Relaxed crystal structures

AgCu2PSe4 (I-4), relaxed in HSE06+D3:
{"group": "I-4", "cell": {"a": 5.521, "c": 11.102}, "sites": [["Cu", "2a", 0, 0, 0], ["P", "2b", 0, 0, 0.5], ["Cu", "2c", 0, 0.5, 0.25], ["Ag", "2d", 0, 0.5, 0.75], ["Se", "8g", 0.248, 0.2185, 0.6144]]}

LiCu2PSe4 (I-4), relaxed in HSE06+D3:
{"group": "I-4", "cell": {"a": 5.437, "c": 10.835}, "sites": [["Cu", "2a", 0, 0, 0], ["P", "2b", 0, 0, 0.5], ["Cu", "2c", 0, 0.5, 0.25], ["Li", "2d", 0, 0.5, 0.75], ["Se", "8g", 0.2355, 0.2312, 0.6202]]}

Ag2CuPSe4 (I-4), relaxed in HSE06+D3:
{"group": "I-4", "cell": {"a": 5.866, "c": 10.411}, "sites": [["Ag", "2a", 0, 0, 0], ["P", "2b", 0, 0, 0.5], ["Cu", "2c", 0, 0.5, 0.25], ["Ag", "2d", 0, 0.5, 0.75], ["Se", "8g", 0.2329, 0.203, 0.622]]}

Ag2CuPSe4 (P1), no spin, relaxed in HSE06+D3:
{"group": "P1", "cell": {"a": 5.768, "b": 5.99, "c": 6.497, "alpha": 116.7, "beta": 116.81, "gamma": 90.04}, "sites": [["Ag", "1a", 0.085, 0.02, 0.99], ["Ag", "1a", 0.6622, 0.2177, 0.4626], ["Cu", "1a", 0.2081, 0.809, 0.5336], ["P", "1a", 0.5015, 0.5204, 0.0011], ["Se", "1a", 0.1349, 0.5638, 0.7088], ["Se", "1a", 0.3958, 0.4929, 0.2799], ["Se", "1a", 0.5979, 0.1571, 0.7989], ["Se", "1a", 0.8392, 0.8578, 0.212]]}

AgCu2AsS4 (I-4), relaxed in HSE06+D3:
{"group": "I-4", "cell": {"a": 5.296, "c": 10.805}, "sites": [["Cu", "2a", 0, 0, 0], ["As", "2b", 0, 0, 0.5], ["Cu", "2c", 0, 0.5, 0.25], ["Ag", "2d", 0, 0.5, 0.75], ["S", "8g", 0.2564, 0.2233, 0.6156]]}

AgCuP2N4 (I-4), relaxed in HSE06+D3:
{"group": "I-4", "cell": {"a": 4.641, "c": 7.484}, "sites": [["Ag", "2a", 0, 0, 0], ["P", "2b", 0, 0, 0.5], ["Cu", "2c", 0, 0.5, 0.25], ["P", "2d", 0, 0.5, 0.75], ["N", "8g", 0.1429, 0.2429, 0.6299]]}

Cu2AuPS4 (I-4), relaxed in HSE06+D3:
{"group": "I-4", "cell": {"a": 5.226, "c": 10.495}, "sites": [["Cu", "2a", 0, 0, 0], ["P", "2b", 0, 0, 0.5], ["Cu", "2c", 0, 0.5, 0.25], ["Au", "2d", 0, 0.5, 0.75], ["S", "8g", 0.2428, 0.2143, 0.6115]]}

AgCu2SbS4 (I-4), relaxed in HSE06+D3:
{"group": "I-4", "cell": {"a": 5.404, "c": 11.035}, "sites": [["Cu", "2a", 0, 0, 0], ["Sb", "2b", 0, 0, 0.5], ["Cu", "2c", 0, 0.5, 0.25], ["Ag", "2d", 0, 0.5, 0.75], ["S", "8g", 0.2714, 0.2376, 0.6212]]}

AgCu2AsS4 (Pmn21), relaxed in HSE06+D3:
{"group": "Pmn2_1", "cell": {"a": 7.664, "b": 6.342, "c": 6.209}, "sites": [["Cu", "4b", 0.2515, 0.3216, 0], ["Ag", "2a", 0, 0.8493, 0.9993], ["As", "2a", 0, 0.1825, 0.4927], ["S", "2a", 0, 0.8506, 0.4], ["S", "2a", 0, 0.2148, 0.8429], ["S", "4b", 0.2302, 0.341, 0.3651]]}

AgCu2AsS4 (I-42m), relaxed in HSE06+D3:
{"group": "I-42m", "cell": {"a": 5.5, "c": 9.96}, "sites": [["Ag", "2a", 0, 0, 0], ["Cu", "4d", 0, 0.5, 0.25], ["As", "2b", 0, 0, 0.5], ["S", "8i", 0.2244, 0.2244, 0.3682]]}
